Relaxed crystal structures

Sr3RuSb3 (P-6m2), relaxed in r2SCAN:
{"group": "P-6m2", "cell": {"a": 4.855, "c": 11.029}, "sites": [["Sr", "1a", 0, 0, 0], ["Sr", "2h", "1/3", "2/3", 0.3047], ["Ru", "1f", "2/3", "1/3", 0.5], ["Sb", "1b", 0, 0, 0.5], ["Sb", "2i", "2/3", "1/3", 0.1418]]}

Sr3RuSb3 (C2/m), relaxed in r2SCAN:
{"group": "C2/m", "cell": {"a": 12.222, "b": 4.591, "c": 17.047, "beta": 115.83}, "sites": [["Sr", "4i", 0.5088, 0, 0.392], ["Sr", "4i", 0.7192, 0, 0.2324], ["Sr", "4i", 0.4065, 0, 0.0854], ["Ru", "4i", 0.2244, 0, 0.4251], ["Sb", "4i", 0.8329, 0, 0.4452], ["Sb", "4i", 0.0288, 0, 0.2638], ["Sb", "4i", 0.1246, 0, 0.0663]]}

Sr3PdSb3 (C2/m), no spin, relaxed in r2SCAN:
{"group": "C2/m", "cell": {"a": 12.062, "b": 4.606, "c": 17.155, "beta": 114.27}, "sites": [["Sr", "4i", 0.5139, 0, 0.3917], ["Sr", "4i", 0.7127, 0, 0.2388], ["Sr", "4i", 0.4026, 0, 0.0832], ["Pd", "4i", 0.2207, 0, 0.3989], ["Sb", "4i", 0.8367, 0, 0.458], ["Sb", "4i", 0.0046, 0, 0.2531], ["Sb", "4i", 0.12, 0, 0.0662]]}

Sr3RuSb3 (Cmce), relaxed in r2SCAN:
{"group": "Cmce", "cell": {"a": 20.083, "b": 6.873, "c": 13.424}, "sites": [["Sr", "8f", 0, 0.2057, 0.3281], ["Sr", "16g", 0.1744, 0.3058, 0.1282], ["Ru", "8d", 0.0711, 0, 0], ["Sb", "8f", 0, 0.2757, 0.0764], ["Sb", "16g", 0.3433, 0.3112, 0.1187]]}

Sr3RuSb3 (P3m1), relaxed in r2SCAN:
{"group": "P3m1", "cell": {"a": 5.262, "c": 110.569}, "sites": [["Ru", "1c", "2/3", "1/3", 0], ["Ru", "3d", 0.1733, 0.8267, -0.001], ["Ru", "1b", "1/3", "2/3", 0.0201], ["Ru", "3d", 0.8352, 0.1648, 0.0183], ["Ru", "3d", 0.5058, 0.4942, 0.038], ["Sr", "1a", 0, 0, 0.0536], ["Sb", "1b", "1/3", "2/3", 0.0583], ["Sr", "1c", "2/3", "1/3", 0.0756], ["Sb", "1a", 0, 0, 0.0871], ["Sr", "1b", "1/3", "2/3", 0.103], ["Sb", "1c", "2/3", "1/3", 0.119], ["Sr", "1a", 0, 0, 0.1317], ["Sb", "1c", "2/3", "1/3", 0.1456], ["Sr", "1b", "1/3", "2/3", 0.1607], ["Sb", "1a", 0, 0, 0.1764], ["Sr", "1c", "2/3", "1/3", 0.1896], ["Sb", "1a", 0, 0, 0.2031], ["Sr", "1b", "1/3", "2/3", 0.2184], ["Sb", "1c", "2/3", "1/3", 0.2341], ["Sr", "1a", 0, 0, 0.2473], ["Sb", "1c", "2/3", "1/3", 0.2607], ["Sr", "1b", "1/3", "2/3", 0.2761], ["Sb", "1a", 0, 0, 0.2917], ["Sr", "1c", "2/3", "1/3", 0.305], ["Sb", "1a", 0, 0, 0.3184], ["Sr", "1b", "1/3", "2/3", 0.3338], ["Sb", "1c", "2/3", "1/3", 0.3493], ["Sr", "1a", 0, 0, 0.3626], ["Sb", "1c", "2/3", "1/3", 0.376], ["Sr", "1b", "1/3", "2/3", 0.3914], ["Sb", "1a", 0, 0, 0.4069], ["Sr", "1c", "2/3", "1/3", 0.4203], ["Sb", "1a", 0, 0, 0.4336], ["Sr", "1b", "1/3", "2/3", 0.4491], ["Sb", "1c", "2/3", "1/3", 0.4646], ["Sr", "1a", 0, 0, 0.4779], ["Sb", "1c", "2/3", "1/3", 0.4913], ["Sr", "1b", "1/3", "2/3", 0.5067], ["Sb", "1a", 0, 0, 0.5222], ["Sr", "1c", "2/3", "1/3", 0.5355], ["Sb", "1a", 0, 0, 0.5489], ["Sr", "1b", "1/3", "2/3", 0.5644], ["Sb", "1c", "2/3", "1/3", 0.5798], ["Sr", "1a", 0, 0, 0.5932], ["Sb", "1c", "2/3", "1/3", 0.6065], ["Sr", "1b", "1/3", "2/3", 0.622], ["Sb", "1a", 0, 0, 0.6375], ["Sr", "1c", "2/3", "1/3", 0.6508], ["Sb", "1a", 0, 0, 0.6641], ["Sr", "1b", "1/3", "2/3", 0.6796], ["Sb", "1c", "2/3", "1/3", 0.6951], ["Sr", "1a", 0, 0, 0.7085], ["Sb", "1c", "2/3", "1/3", 0.7218], ["Sr", "1b", "1/3", "2/3", 0.7373], ["Sb", "1a", 0, 0, 0.7527], ["Sr", "1c", "2/3", "1/3", 0.7661], ["Sb", "1a", 0, 0, 0.7794], ["Sr", "1b", "1/3", "2/3", 0.7949], ["Sb", "1c", "2/3", "1/3", 0.8104], ["Sr", "1a", 0, 0, 0.8237], ["Sb", "1c", "2/3", "1/3", 0.837], ["Sr", "1b", "1/3", "2/3", 0.8526], ["Sb", "1a", 0, 0, 0.868], ["Sr", "1c", "2/3", "1/3", 0.8814], ["Sb", "1a", 0, 0, 0.8947], ["Sr", "1b", "1/3", "2/3", 0.9102], ["Sb", "1c", "2/3", "1/3", 0.9255], ["Sr", "1a", 0, 0, 0.9392], ["Sb", "1c", "2/3", "1/3", 0.9522], ["Sr", "1b", "1/3", "2/3", 0.9677], ["Sb", "1a", 0, 0, 0.98]]}

Sr3RuSb3 (P1), relaxed in r2SCAN:
{"group": "P1", "cell": {"a": 8.768, "b": 8.766, "c": 23.402, "alpha": 84.76, "beta": 83.37, "gamma": 90.02}, "sites": [["Ru", "1a", 0.25, 0, 0], ["Ru", "1a", 0.7548, 0.0004, -0.0001], ["Ru", "1a", 0.2537, 0.4979, 0.0008], ["Ru", "1a", 0.7499, 0.5021, 0.0007], ["Ru", "1a", 0.0027, 0.2482, 0.0021], ["Ru", "1a", -0.0003, 0.7519, -0.001], ["Ru", "1a", 0.5018, 0.2539, -0.0015], ["Ru", "1a", 0.5011, 0.7476, 0.0017], ["Sb", "1a", 0.9828, 0.9826, 0.0626], ["Sb", "1a", 0.4832, 0.4833, 0.0631], ["Sb", "1a", 0.4849, 0.989, 0.0577], ["Sb", "1a", 0.9835, 0.4882, 0.0591], ["Sr", "1a", 0.2116, 0.7156, 0.1124], ["Sr", "1a", 0.7258, 0.2297, 0.113], ["Sr", "1a", 0.2232, 0.2146, 0.1133], ["Sr", "1a", 0.7056, 0.7322, 0.1154], ["Sr", "1a", 0.9312, 0.9372, 0.2412], ["Sr", "1a", 0.4298, 0.4361, 0.2411], ["Sb", "1a", 0.3162, 0.8196, 0.2372], ["Sb", "1a", 0.5504, 0.0531, 0.237], ["Sb", "1a", 0.0475, 0.3215, 0.238], ["Sb", "1a", 0.8136, 0.5555, 0.2377], ["Sr", "1a", 0.0661, 0.574, 0.345], ["Sr", "1a", 0.732, 0.2495, 0.3444], ["Sr", "1a", 0.2331, 0.0723, 0.3443], ["Sr", "1a", 0.5671, 0.7474, 0.3449], ["Sb", "1a", 0.8872, 0.9034, 0.3833], ["Sb", "1a", 0.3862, 0.3998, 0.3833], ["Sb", "1a", 0.3609, 0.8807, 0.4605], ["Sb", "1a", 0.8603, 0.3845, 0.4607], ["Sr", "1a", 0.5166, 0.536, 0.4984], ["Sr", "1a", 0.179, 0.2083, 0.4977], ["Sr", "1a", 0.6794, 0.0386, 0.4978], ["Sr", "1a", 0.0169, 0.7105, 0.4984], ["Sr", "1a", 0.3164, 0.8474, 0.6065], ["Sr", "1a", 0.8164, 0.3466, 0.6065], ["Sb", "1a", 0.6994, 0.7337, 0.6051], ["Sb", "1a", 0.9331, 0.967, 0.606], ["Sb", "1a", 0.4332, 0.2271, 0.6061], ["Sb", "1a", 0.1997, 0.4609, 0.6051], ["Sr", "1a", 0.4607, 0.4985, 0.7085], ["Sr", "1a", 0.102, 0.1409, 0.7147], ["Sr", "1a", 0.6013, 0.0007, 0.7149], ["Sr", "1a", 0.9602, 0.6461, 0.7083], ["Sb", "1a", 0.2714, 0.7999, 0.7563], ["Sb", "1a", 0.7729, 0.3207, 0.7564], ["Sb", "1a", 0.7892, 0.8122, 0.8153], ["Sb", "1a", 0.2916, 0.2774, 0.8154], ["Sr", "1a", 0.0447, 0.5385, 0.8698], ["Sr", "1a", 0.5401, 0.0416, 0.8799], ["Sr", "1a", 0.0396, 0.0174, 0.8796], ["Sr", "1a", 0.5443, 0.5248, 0.8707], ["Sb", "1a", 0.7656, 0.7635, 0.9424], ["Sb", "1a", 0.2663, 0.2651, 0.9425], ["Sb", "1a", 0.7742, 0.2674, 0.9416], ["Sb", "1a", 0.2715, 0.7613, 0.9417]]}

Sr3RuSb3 (P63/mcm), relaxed in r2SCAN:
{"group": "P6_3/mcm", "cell": {"a": 9.271, "c": 6.261}, "sites": [["Sr", "6g", 0.3816, 0, 0.25], ["Ru", "2b", 0, 0, 0], ["Sb", "6g", 0.7474, 0, 0.25]]}

Sr5Sb4 (Cmce), no spin, relaxed in r2SCAN:
{"group": "Cmce", "cell": {"a": 17.129, "b": 8.67, "c": 8.693}, "sites": [["Sr", "4a", 0, 0, 0], ["Sr", "16g", 0.1464, 0.3317, 0.1641], ["Sb", "8f", 0, 0.1178, 0.3821], ["Sb", "8d", 0.1976, 0, 0]]}

Sr3RuSb3 (C2/m), relaxed in r2SCAN:
{"group": "C2/m", "cell": {"a": 46.061, "b": 4.687, "c": 13.613, "beta": 105.45}, "sites": [["Sr", "4i", 0.0416, 0, 0.2906], ["Sr", "4i", 0.0505, 0, 0.7934], ["Sr", "4i", 0.1352, 0, 0.4713], ["Sr", "4i", 0.1849, 0, 0.7585], ["Sr", "4i", 0.2288, 0, 0.091], ["Sr", "4i", 0.3564, 0, 0.8055], ["Sr", "4i", 0.3728, 0, 0.1246], ["Sr", "4i", 0.4329, 0, 0.4517], ["Sr", "4i", 0.4399, 0, 0.9309], ["Ru", "4i", 0.2198, 0, 0.5357], ["Ru", "4i", 0.2484, 0, 0.3833], ["Ru", "4i", 0.282, 0, 0.5802], ["Sb", "4i", 0.1051, 0, 0.0245], ["Sb", "4i", 0.1082, 0, 0.6845], ["Sb", "4i", 0.1896, 0, 0.3402], ["Sb", "4i", 0.2545, 0, 0.724], ["Sb", "4i", 0.2997, 0, 0.0697], ["Sb", "4i", 0.308, 0, 0.4281], ["Sb", "4i", 0.4059, 0, 0.6651], ["Sb", "4i", 0.4954, 0, 0.1478], ["Sb", "4i", 0.4959, 0, 0.3603]]}

SrRu3Sb3 (P63/m), relaxed in r2SCAN:
{"group": "P6_3/m", "cell": {"a": 9.166, "c": 4.527}, "sites": [["Sr", "2d", "2/3", "1/3", 0.25], ["Ru", "6h", 0.1932, 0.0534, 0.25], ["Sb", "6h", 0.2747, 0.3714, 0.25]]}

Sr3RuSb3 (P1), relaxed in r2SCAN+rVV10:
{"group": "P1", "cell": {"a": 8.72, "b": 8.734, "c": 23.106, "alpha": 85.77, "beta": 84.37, "gamma": 90.03}, "sites": [["Ru", "1a", 0.25, 0, 0], ["Ru", "1a", 0.7551, -0.0001, 0.0031], ["Ru", "1a", 0.2544, 0.4981, 0.0036], ["Ru", "1a", 0.7518, 0.502, 0.0007], ["Ru", "1a", 0.0046, 0.2475, 0.0026], ["Ru", "1a", 0.0011, 0.7515, 0.0022], ["Ru", "1a", 0.5037, 0.2519, 0.0016], ["Ru", "1a", 0.5025, 0.7465, 0.0016], ["Sb", "1a", 0.988, 0.9865, 0.0656], ["Sb", "1a", 0.4889, 0.4871, 0.0652], ["Sb", "1a", 0.4851, 0.9876, 0.0598], ["Sb", "1a", 0.9853, 0.4883, 0.0614], ["Sr", "1a", 0.2152, 0.7175, 0.1156], ["Sr", "1a", 0.7319, 0.2342, 0.1148], ["Sr", "1a", 0.2326, 0.2201, 0.1155], ["Sr", "1a", 0.712, 0.7389, 0.1175], ["Sr", "1a", 0.9462, 0.9506, 0.242], ["Sr", "1a", 0.4458, 0.4488, 0.2421], ["Sb", "1a", 0.3305, 0.8316, 0.2389], ["Sb", "1a", 0.5642, 0.066, 0.2388], ["Sb", "1a", 0.0634, 0.3344, 0.2398], ["Sb", "1a", 0.8297, 0.5688, 0.2392], ["Sr", "1a", 0.0877, 0.5935, 0.3465], ["Sr", "1a", 0.752, 0.2667, 0.346], ["Sr", "1a", 0.2518, 0.092, 0.3461], ["Sr", "1a", 0.5872, 0.7655, 0.3463], ["Sb", "1a", 0.9086, 0.9227, 0.3853], ["Sb", "1a", 0.4093, 0.4204, 0.3853], ["Sb", "1a", 0.387, 0.9054, 0.4623], ["Sb", "1a", 0.8882, 0.4074, 0.4624], ["Sr", "1a", 0.5471, 0.5636, 0.5003], ["Sr", "1a", 0.2085, 0.2341, 0.5002], ["Sr", "1a", 0.7073, 0.0646, 0.5], ["Sr", "1a", 0.0457, 0.7351, 0.5005], ["Sr", "1a", 0.3498, 0.8769, 0.6087], ["Sr", "1a", 0.8492, 0.3772, 0.6087], ["Sb", "1a", 0.7295, 0.7606, 0.6082], ["Sb", "1a", 0.9643, 0.9958, 0.6075], ["Sb", "1a", 0.4693, 0.2591, 0.6084], ["Sb", "1a", 0.2351, 0.4944, 0.6075], ["Sr", "1a", 0.5017, 0.5377, 0.7158], ["Sr", "1a", 0.1449, 0.1797, 0.7109], ["Sr", "1a", 0.6398, 0.0388, 0.7168], ["Sr", "1a", 1.0001, 0.6809, 0.7101], ["Sb", "1a", 0.3008, 0.843, 0.7605], ["Sb", "1a", 0.8202, 0.3471, 0.7604], ["Sb", "1a", 0.7839, 0.8051, 0.8164], ["Sb", "1a", 0.3166, 0.299, 0.8162], ["Sr", "1a", 0.0321, 0.5238, 0.8713], ["Sr", "1a", 0.5235, 0.0231, 0.8815], ["Sr", "1a", 0.0421, 0.0223, 0.8729], ["Sr", "1a", 0.546, 0.5225, 0.8799], ["Sb", "1a", 0.7685, 0.7646, 0.9435], ["Sb", "1a", 0.2672, 0.2642, 0.9437], ["Sb", "1a", 0.7718, 0.26, 0.9425], ["Sb", "1a", 0.2658, 0.7567, 0.9423]]}
